Relaxed structures: C2/c Y2SiO5(10-1) on I41/a ZrGeO4(112)

1 cell of Y2SiO5(10-1) on 2 of ZrGeO4(112), with [010] along [1-10]; the film is strained by +2.7% and +0.9% in the plane and −0.9% along its normal. The learned potential PET-MAD placed the film on the substrate, for up to three pairs of terminations. DFT then relaxed up to 6 Å on each side of the interface, with the rest of the substrate held and the rest of the film rigid, and the same atoms of each slab alone.

The interface (28 Ge, 192 O, 16 Si, 32 Y and 28 Zr atoms), relaxed in r2SCAN+rVV10:
296
Lattice="0 6.8852 0 -12.6004 0 0 0 0 53.76" pbc="T T F"
O -9.819 5.825 6.973
O -3.519 5.825 6.973
O -7.803 3.3 7.24
O -1.503 3.3 7.24
O -10.036 1.797 7.428
O -3.736 1.797 7.428
O -7.324 0.251 7.592
O -1.024 0.251 7.592
O -12.087 4.761 7.936
O -5.787 4.761 7.936
Ge -8.235 1.778 7.966
Ge -1.935 1.778 7.966
Zr -8.232 5.178 8.015
Zr -1.932 5.178 8.015
Zr -11.195 6.76 8.088
Zr -4.895 6.76 8.088
Ge -11.136 3.248 8.174
Ge -4.836 3.248 8.174
O -12 1.878 8.824
O -5.7 1.878 8.824
O -9.773 3.955 8.998
O -3.472 3.955 8.998
O -9.481 6.642 9.258
O -3.181 6.642 9.258
O -8.103 2.036 9.761
O -1.803 2.036 9.761
O -7.799 4.833 10.135
O -1.499 4.833 10.135
O -12.029 6.582 10.116
O -5.729 6.582 10.116
O -11.67 3.618 10.752
O -5.37 3.618 10.752
Zr -6.305 1.692 10.913
Zr -0.005 1.692 10.913
Ge -9.42 0.02 10.989
Ge -3.12 0.02 10.989
Zr -9.394 3.439 10.981
Zr -3.094 3.439 10.981
Ge -12.575 5.118 10.958
Ge -6.274 5.118 10.958
O -10.358 1.506 11.157
O -4.058 1.506 11.157
O -7.856 0.342 11.746
O -1.556 0.342 11.746
O -9.948 5.379 11.71
O -3.648 5.379 11.71
O -7.617 3.117 12.094
O -1.317 3.117 12.094
O -12.457 5.487 12.688
O -6.156 5.487 12.688
O -12.227 1.398 13.039
O -5.927 1.398 13.039
O -10.124 3.233 13.086
O -3.824 3.233 13.086
O -9.771 0.21 13.627
O -3.471 0.21 13.627
Zr -7.524 0 13.831
Zr -1.224 0 13.831
Ge -10.675 1.721 13.831
Ge -4.374 1.721 13.831
Ge -7.524 3.443 13.831
Ge -1.224 3.443 13.831
Zr -10.675 5.164 13.831
Zr -4.374 5.164 13.831
O -8.428 4.954 14.034
O -2.128 4.954 14.034
O -8.075 1.931 14.576
O -1.774 1.931 14.576
O -12.272 3.766 14.622
O -5.972 3.766 14.622
O -12.043 6.562 14.974
O -5.742 6.562 14.974
O -10.575 2.045 15.571
O -4.275 2.045 15.571
O -10.346 4.841 15.922
O -4.046 4.841 15.922
O -8.243 6.675 15.969
O -1.943 6.675 15.969
O -7.89 3.652 16.51
O -1.59 3.652 16.51
Ge -11.944 0 16.714
Ge -5.643 0 16.714
Zr -8.793 1.721 16.714
Zr -2.493 1.721 16.714
Zr -11.944 3.443 16.714
Zr -5.643 3.443 16.714
Ge -8.793 5.164 16.714
Ge -2.493 5.164 16.714
O -6.547 1.512 16.918
O -0.247 1.512 16.918
O -10.391 0.323 17.506
O -4.091 0.323 17.506
O -12.494 5.374 17.459
O -6.194 5.374 17.459
O -10.162 3.119 17.857
O -3.861 3.119 17.857
O -8.694 5.487 18.454
O -2.394 5.487 18.454
O -8.465 1.398 18.805
O -2.165 1.398 18.805
O -6.362 3.233 18.852
O -0.062 3.233 18.852
O -12.309 0.21 19.394
O -6.009 0.21 19.394
Zr -10.062 0 19.597
Zr -3.762 0 19.597
Ge -6.912 1.721 19.597
Ge -0.612 1.721 19.597
Ge -10.062 3.443 19.597
Ge -3.762 3.443 19.597
Zr -6.912 5.164 19.597
Zr -0.612 5.164 19.597
O -10.966 4.954 19.801
O -4.666 4.954 19.801
O -10.613 1.931 20.342
O -4.312 1.931 20.342
O -8.51 3.766 20.389
O -2.209 3.766 20.389
O -8.28 6.562 20.74
O -1.98 6.562 20.74
O -6.812 2.048 21.343
O -0.512 2.036 21.331
O -0.289 4.822 21.668
O -6.597 4.853 21.682
O -10.78 6.678 21.706
O -4.494 6.672 21.729
O -10.403 3.662 22.312
O -4.098 3.655 22.272
Ge -5.036 5.147 22.445
Ge -11.336 5.162 22.423
Ge -8.155 0.061 22.455
Zr -11.325 1.706 22.486
Zr -5.021 1.727 22.492
Zr -8.148 3.45 22.518
Zr -1.873 3.398 22.47
Ge -1.845 6.883 22.479
O -9.082 1.544 22.66
O -2.77 1.498 22.665
O -2.408 5.357 23.229
O -0.308 0.308 23.267
O -6.65 0.374 23.303
O -8.742 5.47 23.25
O -0.114 3.101 23.602
O -6.322 3.222 23.637
O -11.281 5.489 24.147
O -4.929 5.487 24.171
O -10.95 1.245 24.533
O -4.651 1.361 24.522
O -8.729 3.243 24.661
O -2.601 3.144 24.765
O -2.13 0.185 25.172
Zr -3.147 5.158 25.244
Zr -9.473 5.262 25.244
Ge -12.513 3.462 25.328
Zr -6.224 0.048 25.406
Ge -6.232 3.6 25.401
Zr -12.535 6.811 25.43
O -8.561 0.386 25.514
Ge -3.17 1.598 25.455
Ge -9.604 1.913 25.464
O -7.233 5.068 25.613
O -0.907 4.889 25.683
O -10.819 3.601 25.758
O -0.4 1.923 26.065
O -6.66 2.037 26.071
O -4.69 3.937 26.254
O -4.292 6.562 26.357
O -10.856 6.207 26.515
O -3.301 1.686 27.259
O -9.685 2.076 27.293
O -6.206 6.851 27.607
Si -4.568 0.39 27.932
O -12.193 3.667 28.042
O -0.679 6.694 27.974
Y -7.543 1.621 28.075
Y -1.112 1.965 28.138
O -6.952 3.712 28.229
Si -10.798 2.859 28.328
Y -4.831 3.907 28.653
Y -11.193 6.001 28.704
O -3.843 6.115 28.851
O -5.065 1.625 29.015
O -11.359 1.542 29.14
O -9.929 3.987 29.089
O -8.929 6.613 29.374
O -2.485 3.631 29.499
Y -1.804 5.905 29.842
Y -7.952 4.461 29.971
O -1.601 1.267 30.233
O -7.85 1.99 30.296
O -12.294 6.01 30.644
Si -8.515 0.55 30.735
O -5.812 4.015 30.688
Si -2.197 2.691 30.825
Y -5.641 1.617 31.245
Y -11.965 1.517 31.317
O -7.214 6.636 31.336
O -0.895 3.249 31.61
O -9.775 0.74 31.709
O -3.503 2.41 31.696
O -2.134 5.722 32.173
O -8.395 4.307 32.253
O -10.951 3.32 32.401
O -4.67 6.695 32.429
Y -12.501 5.019 32.649
Y -6.196 4.971 32.647
O -12.142 0.477 33.16
O -5.841 2.629 33.158
Si -9.644 3.887 33.201
Si -3.343 6.098 33.197
Y -9.968 0.641 33.916
Y -3.662 2.464 33.911
O -3.938 4.767 33.974
O -10.255 5.218 33.975
O -2.875 0.319 34.299
O -9.169 2.775 34.297
O -7.818 0.327 34.617
O -1.511 2.783 34.619
O -6.733 4.77 34.944
O -0.448 5.222 34.943
Y -0.726 0.64 35.004
Y -7.02 2.461 34.999
Si -1.047 3.892 35.72
Si -7.347 6.101 35.716
O -11.148 0.478 35.756
O -4.847 2.622 35.754
Y -10.794 5.019 36.267
Y -4.492 4.966 36.267
O -12.34 3.318 36.512
O -6.041 6.653 36.52
O -2.287 4.297 36.684
O -8.592 5.714 36.679
O -7.277 2.249 37.248
O -0.97 0.831 37.255
O -9.822 3.232 37.427
O -3.522 6.779 37.417
Y -11.367 1.529 37.666
Y -5.071 1.576 37.667
Si -2.214 0.444 38.219
Si -8.514 2.655 38.216
O -4.713 3.92 38.179
O -11.012 6.072 38.177
Y -2.539 4.083 38.934
Y -8.833 5.906 38.93
O -9.109 1.325 38.993
O -2.826 1.775 38.994
O -8.046 3.762 39.317
O -1.739 6.217 39.315
O -0.389 3.769 39.635
O -6.682 6.226 39.637
O -11.904 1.327 39.962
O -5.619 1.78 39.962
Y -5.897 4.083 40.023
Y -12.191 5.903 40.017
Si -6.218 0.449 40.738
Si -12.518 2.659 40.735
O -3.718 3.921 40.775
O -10.018 6.064 40.773
Y -9.663 1.523 41.286
Y -3.365 1.576 41.286
O -11.212 3.21 41.538
O -4.911 6.76 41.531
O -7.448 0.818 41.733
O -1.151 2.283 41.724
O -6.123 4.236 42.241
O -12.424 5.744 42.237
O -8.681 3.296 42.398
O -2.38 6.69 42.399
Y -10.226 4.997 42.656
Y -3.924 4.982 42.658
O -9.908 0.562 43.234
O -3.612 2.535 43.234
Si -7.373 3.86 43.189
Si -1.072 6.12 43.186
O -1.709 4.762 43.889
O -8.009 5.217 43.896
Y -7.7 0.646 44.035
Y -1.399 2.447 44.03
O -0.631 0.309 44.337
O -6.934 2.783 44.339
O -4.546 4.783 44.807
O -10.85 5.198 44.802
O -5.648 0.367 45.049
Y -11.006 0.614 45.048
O -11.948 2.728 45.044
Y -4.705 2.482 45.051
O -8.981 0.24 45.815
O -2.677 2.853 45.811
Si -11.489 4.085 45.892
Si -5.188 5.895 45.897
Y -2.263 4.937 46.093
Y -8.563 5.044 46.098
O -0.159 4.808 46.575
O -6.457 5.169 46.579
O -10.18 3.759 46.785
O -3.878 6.223 46.789

The strained slab of C2/c Y2SiO5(10-1) alone (80 O, 16 Si and 32 Y atoms), relaxed in r2SCAN+rVV10:
128
Lattice="0 6.8852 0 -12.6004 0 0 0 0 33.6" pbc="T T F"
O -5.669 0.306 7.002
O -11.969 2.789 7.002
O -3.08 1.33 7.192
O -9.38 1.766 7.194
Y -0.98 1.476 7.648
Y -7.281 1.619 7.651
Si -4.36 0.642 7.891
Si -10.66 2.454 7.892
O -6.868 3.697 7.966
O -0.566 6.285 7.965
Y -4.848 4.073 8.72
Y -11.147 5.908 8.722
O -10.206 3.799 8.759
O -3.906 6.182 8.758
O -11.287 1.319 8.96
O -4.988 1.776 8.959
O -2.618 3.757 9.422
O -8.917 6.225 9.422
Y -8.142 4.091 9.742
Y -1.841 5.891 9.74
O -1.534 1.319 9.862
O -7.834 1.777 9.865
O -5.934 3.997 10.538
O -12.235 5.984 10.539
Si -8.472 0.418 10.569
Si -2.171 2.678 10.566
Y -11.917 1.533 11.108
Y -5.617 1.562 11.106
O -0.862 3.245 11.356
O -7.161 6.735 11.355
O -9.719 0.793 11.523
O -3.418 2.3 11.521
O -8.394 4.257 12.041
O -2.093 5.726 12.035
O -10.934 3.323 12.225
O -4.634 6.653 12.222
Y -12.485 5.015 12.48
Y -6.181 4.967 12.478
O -12.127 0.473 12.991
O -5.825 2.625 12.989
Si -9.628 3.882 13.032
Si -3.327 6.093 13.028
Y -9.952 0.636 13.747
Y -3.646 2.459 13.742
O -3.923 4.763 13.805
O -10.239 5.214 13.806
O -2.859 0.315 14.13
O -9.153 2.77 14.128
O -7.803 0.322 14.448
O -1.495 2.779 14.45
Y -0.711 0.636 14.835
Y -7.004 2.456 14.83
O -6.717 4.765 14.775
O -0.433 5.218 14.774
Si -7.331 6.097 15.547
O -11.132 0.474 15.587
O -4.831 2.618 15.585
Si -1.031 3.888 15.551
Y -10.778 5.014 16.099
Y -4.476 4.961 16.098
O -12.325 3.314 16.343
O -6.025 6.648 16.351
O -2.271 4.293 16.515
O -8.576 5.71 16.51
O -0.954 0.827 17.086
O -7.261 2.245 17.079
O -3.506 6.775 17.248
O -9.806 3.228 17.258
Y -11.352 1.524 17.497
Y -5.056 1.572 17.498
Si -8.498 2.651 18.047
O -4.697 3.915 18.01
O -10.996 6.068 18.008
Si -2.199 0.44 18.05
O -9.094 1.321 18.824
O -2.81 1.771 18.825
Y -2.523 4.079 18.765
Y -8.817 5.902 18.761
O -8.03 3.758 19.148
O -1.724 6.213 19.146
O -0.373 3.765 19.466
O -6.666 6.222 19.468
O -11.888 1.323 19.793
O -5.604 1.775 19.793
Y -12.175 5.899 19.849
Y -5.881 4.078 19.854
Si -6.202 0.445 20.569
Si -12.502 2.655 20.566
O -3.703 3.917 20.606
O -10.002 6.06 20.604
Y -9.647 1.519 21.117
Y -3.349 1.572 21.117
O -11.196 3.206 21.369
O -4.895 6.756 21.361
O -7.433 0.814 21.564
O -1.136 2.278 21.555
O -6.108 4.232 22.072
O -12.408 5.74 22.068
O -8.665 3.292 22.229
O -2.365 6.685 22.23
Y -10.21 4.993 22.487
Y -3.908 4.978 22.489
Si -7.357 3.856 23.02
Si -1.057 6.116 23.017
O -9.892 0.558 23.065
O -3.596 2.531 23.065
O -1.693 4.757 23.72
O -7.993 5.213 23.727
Y -7.685 0.642 23.866
Y -1.383 2.443 23.861
O -0.616 0.305 24.168
O -6.918 2.779 24.17
O -4.531 4.779 24.638
O -10.835 5.194 24.633
O -5.633 0.362 24.88
Y -10.99 0.61 24.879
Y -4.69 2.478 24.882
O -11.932 2.724 24.875
O -8.965 0.236 25.646
O -2.661 2.849 25.642
Si -11.473 4.08 25.723
Si -5.172 5.891 25.728
Y -2.248 4.933 25.924
Y -8.547 5.04 25.929
O -0.144 4.804 26.406
O -6.442 5.164 26.41
O -10.164 3.755 26.616
O -3.863 6.218 26.62

The interface (28 Ge, 192 O, 16 Si, 32 Y and 28 Zr atoms), relaxed in r2SCAN+rVV10:
296
Lattice="0 6.8852 0 -12.6004 0 0 0 0 53.76" pbc="T T F"
O -9.819 5.825 6.961
O -3.519 5.825 6.961
O -7.803 3.3 7.228
O -1.503 3.3 7.228
O -10.036 1.797 7.415
O -3.736 1.797 7.415
O -7.324 0.251 7.58
O -1.024 0.251 7.58
O -12.087 4.761 7.924
O -5.787 4.761 7.924
Ge -8.235 1.778 7.954
Ge -1.935 1.778 7.954
Zr -8.232 5.178 8.002
Zr -1.932 5.178 8.002
Zr -11.195 6.76 8.076
Zr -4.895 6.76 8.076
Ge -11.136 3.248 8.162
Ge -4.836 3.248 8.162
O -12 1.878 8.812
O -5.7 1.878 8.812
O -9.773 3.955 8.986
O -3.472 3.955 8.986
O -9.481 6.642 9.246
O -3.181 6.642 9.246
O -8.103 2.036 9.749
O -1.803 2.036 9.749
O -7.799 4.833 10.123
O -1.499 4.833 10.123
O -12.029 6.582 10.103
O -5.729 6.582 10.103
O -11.67 3.618 10.74
O -5.37 3.618 10.74
Zr -6.305 1.692 10.901
Zr -0.005 1.692 10.901
Ge -12.575 5.118 10.946
Ge -6.274 5.118 10.946
Ge -9.42 0.02 10.977
Ge -3.12 0.02 10.977
Zr -9.394 3.439 10.969
Zr -3.094 3.439 10.969
O -10.358 1.506 11.145
O -4.058 1.506 11.145
O -7.856 0.342 11.734
O -1.556 0.342 11.734
O -9.948 5.379 11.698
O -3.648 5.379 11.698
O -7.617 3.117 12.082
O -1.317 3.117 12.082
O -12.457 5.487 12.675
O -6.156 5.487 12.675
O -12.227 1.398 13.027
O -5.927 1.398 13.027
O -10.124 3.233 13.074
O -3.824 3.233 13.074
O -9.771 0.21 13.615
O -3.471 0.21 13.615
Zr -7.524 0 13.819
Zr -1.224 0 13.819
Ge -10.675 1.721 13.819
Ge -4.374 1.721 13.819
Ge -7.524 3.443 13.819
Ge -1.224 3.443 13.819
Zr -10.675 5.164 13.819
Zr -4.374 5.164 13.819
O -8.428 4.954 14.022
O -2.128 4.954 14.022
O -8.075 1.931 14.564
O -1.774 1.931 14.564
O -12.272 3.766 14.61
O -5.972 3.766 14.61
O -12.043 6.562 14.962
O -5.742 6.562 14.962
O -10.575 2.045 15.559
O -4.275 2.045 15.559
O -10.346 4.841 15.91
O -4.046 4.841 15.91
O -8.243 6.675 15.957
O -1.943 6.675 15.957
O -7.89 3.652 16.498
O -1.59 3.652 16.498
Ge -11.944 0 16.702
Ge -5.643 0 16.702
Zr -8.793 1.721 16.702
Zr -2.493 1.721 16.702
Zr -11.944 3.443 16.702
Zr -5.643 3.443 16.702
Ge -8.793 5.164 16.702
Ge -2.493 5.164 16.702
O -6.547 1.512 16.905
O -0.247 1.512 16.905
O -12.494 5.374 17.447
O -6.194 5.374 17.447
O -10.391 0.323 17.493
O -4.091 0.323 17.493
O -10.162 3.119 17.845
O -3.861 3.119 17.845
O -8.694 5.487 18.442
O -2.394 5.487 18.442
O -8.465 1.398 18.793
O -2.165 1.398 18.793
O -6.362 3.233 18.84
O -0.062 3.233 18.84
O -12.309 0.21 19.381
O -6.009 0.21 19.381
Zr -10.062 0 19.585
Zr -3.762 0 19.585
Ge -6.912 1.721 19.585
Ge -0.612 1.721 19.585
Ge -10.062 3.443 19.585
Ge -3.762 3.443 19.585
Zr -6.912 5.164 19.585
Zr -0.612 5.164 19.585
O -10.966 4.954 19.788
O -4.666 4.954 19.788
O -10.613 1.931 20.33
O -4.312 1.931 20.33
O -8.51 3.766 20.377
O -2.209 3.766 20.377
O -8.28 6.562 20.728
O -1.98 6.562 20.728
O -0.52 2.05 21.315
O -6.808 2.06 21.325
O -6.59 4.832 21.669
O -0.283 4.802 21.667
O -10.758 6.666 21.697
O -4.492 6.683 21.716
O -10.41 3.651 22.299
O -4.109 3.655 22.273
Zr -11.335 1.713 22.448
Ge -11.328 5.158 22.413
Ge -5.033 5.154 22.425
Ge -8.185 0.015 22.457
Ge -1.883 0.018 22.46
Zr -5.038 1.735 22.475
Zr -8.149 3.429 22.509
Zr -1.879 3.448 22.483
O -9.081 1.523 22.643
O -2.775 1.532 22.675
O -0.302 0.281 23.18
O -2.441 5.4 23.227
O -6.673 0.38 23.285
O -8.706 5.408 23.267
O -0.163 3.034 23.642
O -6.367 3.159 23.678
O -11.255 5.457 24.14
O -4.989 5.481 24.144
O -10.965 1.247 24.462
O -4.684 1.45 24.515
O -8.775 3.184 24.657
O -2.539 3.259 24.792
O -2.191 0.29 25.105
Zr -9.538 5.098 25.289
Zr -3.278 5.356 25.303
Zr -12.545 6.835 25.28
Zr -6.349 0.046 25.387
Ge -3.177 1.726 25.361
Ge -0.04 3.393 25.392
Ge -6.184 3.524 25.441
O -8.69 0.261 25.544
Ge -9.643 1.869 25.456
O -7.166 4.991 25.646
O -0.852 4.957 25.642
O -10.93 3.492 25.829
O -0.341 1.867 26.296
O -6.625 2.046 26.334
O -4.594 3.822 26.259
O -4.74 6.592 26.349
O -11.051 6.416 26.54
O -3.068 1.681 27.18
O -9.39 1.994 27.278
O -9.221 4.651 27.363
O -2.791 5.772 27.42
Y -9.408 6.729 28
Y -3.113 3.776 28.106
Si -2.92 0.319 28.191
O -7.19 6.695 28.198
Si -9.219 3.325 28.279
O -0.961 3.818 28.348
Y -6.225 1.684 28.596
Y -12.521 1.977 28.63
O -1.49 0.42 28.975
O -7.789 3.273 29.049
O -4.163 0.635 29.204
O -10.499 3.09 29.255
O -11.332 0.024 29.595
O -5.02 3.663 29.576
Y -0.593 5.149 30.014
Y -6.893 5.418 29.974
O -9.037 5.84 30.05
O -2.75 4.731 30.115
O -6.541 0.777 30.665
O -0.236 2.86 30.711
Si -4.089 4.202 30.832
Si -10.367 6.356 30.807
Y -4.428 0.867 31.465
Y -10.723 2.793 31.491
O -11.156 5.124 31.52
O -4.891 5.433 31.52
O -9.999 0.649 31.849
O -3.737 3.011 31.86
O -2.308 0.628 32.193
O -8.591 3.032 32.196
Y -7.769 0.899 32.52
Y -1.473 2.769 32.528
O -1.208 5.057 32.489
O -7.526 5.503 32.479
O -5.623 0.768 33.3
O -11.925 2.911 33.302
Si -8.124 4.173 33.262
Si -1.824 6.383 33.265
Y -11.571 5.256 33.813
Y -5.269 5.309 33.813
O -0.517 0.072 34.057
O -6.817 3.622 34.066
O -9.369 4.561 34.224
O -3.064 5.978 34.229
O -8.054 1.14 34.794
O -1.746 2.558 34.8
O -10.599 0.158 34.972
O -4.298 3.496 34.962
Y -5.848 1.813 35.213
Y -12.144 1.861 35.211
O -11.789 4.203 35.722
O -5.49 6.355 35.724
Si -9.291 0.735 35.761
Si -2.991 2.946 35.765
O -3.602 1.614 36.539
O -9.886 2.065 36.538
Y -9.61 4.369 36.475
Y -3.316 6.191 36.48
O -2.516 4.058 36.861
O -8.822 6.513 36.862
O -7.458 4.049 37.182
O -1.166 6.505 37.181
O -6.396 1.61 37.507
O -0.08 2.063 37.508
Y -0.367 4.372 37.563
Y -6.674 6.192 37.568
Si -0.694 0.731 38.28
Si -6.995 2.94 38.284
O -10.794 4.21 38.318
O -4.495 6.354 38.32
Y -4.141 1.813 38.831
Y -10.44 1.867 38.831
O -11.988 0.18 39.084
O -5.688 3.514 39.076
O -1.94 1.118 39.243
O -8.235 2.535 39.248
O -0.624 4.583 39.812
O -6.917 6.001 39.819
O -9.469 0.053 39.98
O -3.17 3.6 39.991
Y -11.019 5.256 40.231
Y -4.715 5.303 40.23
O -4.359 0.76 40.741
O -10.661 2.913 40.743
Si -1.861 4.177 40.78
Si -8.162 6.388 40.783
Y -2.18 0.926 41.494
Y -8.486 2.749 41.498
O -8.773 5.057 41.558
O -2.457 5.507 41.557
O -1.378 3.051 41.843
O -7.69 0.626 41.854
O 0 0.686 42.28
O -6.3 2.989 42.275
O -11.5 5.14 42.535
O -5.195 5.416 42.534
Y -5.569 0.853 42.626
Y -11.87 2.821 42.631
O -3.386 0.753 43.319
O -9.687 2.923 43.323
Si -5.875 4.143 43.336
Si -12.177 6.414 43.337
Y -3.064 5.227 43.9
Y -9.365 5.334 43.899
O -7.18 4.64 44.147
O -0.881 5.919 44.149
O -11.027 0.022 44.383
O -4.723 3.648 44.377
O -8.373 0.302 44.791
O -2.069 3.372 44.786
O -5.725 0.968 44.896
O -12.024 2.706 44.902
Y -3.499 1.625 45.232
Y -9.798 2.052 45.236
Si -7.085 0.645 45.775
Si -0.786 3.032 45.776
O -9.338 4.209 45.778
O -3.037 6.351 45.777
Y -7.322 4.271 46.282
Y -1.02 6.294 46.282
O -1.329 1.608 46.424
O -7.625 2.07 46.425
O -0.55 4.257 46.795
O -6.844 6.306 46.793

The strained slab of C2/c Y2SiO5(10-1) alone (80 O, 16 Si and 32 Y atoms), relaxed in r2SCAN+rVV10:
128
Lattice="0 6.8852 0 -12.6004 0 0 0 0 33.6" pbc="T T F"
O -9.447 4.273 7.034
O -3.139 6.294 7.034
O -8.679 1.624 7.387
O -2.373 2.057 7.388
Y -2.672 4.257 7.545
Y -8.976 6.31 7.545
Si -2.912 0.641 8.051
Si -9.215 3.042 8.05
O -0.657 4.204 8.054
O -6.96 6.364 8.051
Y -6.5 1.63 8.595
Y -0.198 2.051 8.599
O -4.274 0.966 8.923
O -10.573 2.717 8.929
O -1.627 0.303 9.039
O -7.926 3.381 9.032
O -11.567 0.033 9.444
O -5.267 3.649 9.445
O -2.806 4.631 9.678
O -9.106 5.939 9.68
Y -6.93 5.235 9.925
Y -0.629 5.332 9.927
O -6.615 0.751 10.503
O -0.314 2.93 10.507
Si -4.119 4.15 10.488
Si -10.419 6.419 10.489
Y -4.425 0.866 11.199
Y -10.724 2.821 11.204
O -11.099 5.14 11.28
O -4.8 5.429 11.279
O -10.004 0.682 11.56
O -3.7 3.002 11.557
O -2.315 0.635 11.983
O -8.604 3.044 11.974
Y -7.819 0.905 12.328
Y -1.52 2.774 12.333
O -1.228 5.067 12.258
O -7.537 5.502 12.254
Si -8.128 4.177 13.039
Si -1.828 6.387 13.042
O -5.628 0.772 13.077
O -11.929 2.915 13.079
Y -11.575 5.26 13.59
Y -5.273 5.313 13.59
O -0.521 0.076 13.835
O -6.822 3.626 13.843
O -9.373 4.564 14.001
O -3.068 5.982 14.007
O -8.058 1.144 14.571
O -1.751 2.562 14.578
O -10.603 0.162 14.75
O -4.303 3.5 14.739
Y -5.852 1.817 14.99
Y -12.149 1.865 14.989
Si -9.295 0.739 15.539
Si -2.995 2.949 15.542
O -11.793 4.207 15.499
O -5.494 6.359 15.502
O -3.607 1.618 16.317
O -9.891 2.069 16.316
Y -9.614 4.372 16.253
Y -3.32 6.195 16.257
O -2.521 4.062 16.638
O -8.827 6.517 16.64
O -7.463 4.053 16.96
O -1.17 6.509 16.958
O -6.401 1.614 17.285
O -0.085 2.067 17.285
Y -0.372 4.375 17.34
Y -6.678 6.196 17.345
Si -0.699 0.735 18.057
Si -6.999 2.944 18.061
O -10.799 4.214 18.095
O -4.5 6.358 18.097
Y -4.146 1.817 18.609
Y -10.444 1.87 18.608
O -11.993 0.183 18.861
O -5.692 3.518 18.853
O -1.944 1.122 19.02
O -8.239 2.539 19.025
O -0.629 4.587 19.59
O -6.922 6.005 19.596
O -9.474 0.057 19.758
O -3.174 3.604 19.768
Y -11.023 5.26 20.009
Y -4.719 5.307 20.007
O -4.364 0.764 20.518
O -10.665 2.917 20.52
Si -1.866 4.181 20.557
Si -8.166 6.392 20.56
Y -2.185 0.93 21.271
Y -8.491 2.753 21.276
O -8.778 5.061 21.335
O -2.461 5.511 21.334
O -7.694 0.63 21.631
O -1.382 3.055 21.62
O -0.004 0.69 22.058
O -6.304 2.993 22.052
O -11.504 5.144 22.313
O -5.199 5.42 22.311
Y -5.573 0.857 22.403
Y -11.874 2.825 22.408
O -3.39 0.757 23.096
O -9.692 2.927 23.101
Si -5.88 4.147 23.113
Si -12.182 6.418 23.115
Y -3.068 5.231 23.677
Y -9.37 5.338 23.676
O -7.184 4.644 23.924
O -0.886 5.923 23.927
O -11.032 0.026 24.16
O -4.727 3.652 24.154
O -8.377 0.306 24.568
O -2.074 3.376 24.563
O -5.729 0.972 24.673
O -12.028 2.71 24.679
Y -3.503 1.629 25.009
Y -9.803 2.056 25.014
Si -7.09 0.649 25.552
Si -0.791 3.036 25.553
O -9.343 4.213 25.555
O -3.042 6.355 25.555
Y -7.326 4.275 26.059
Y -1.024 6.298 26.059
O -1.333 1.612 26.201
O -7.629 2.074 26.202
O -0.554 4.261 26.572
O -6.848 6.31 26.57
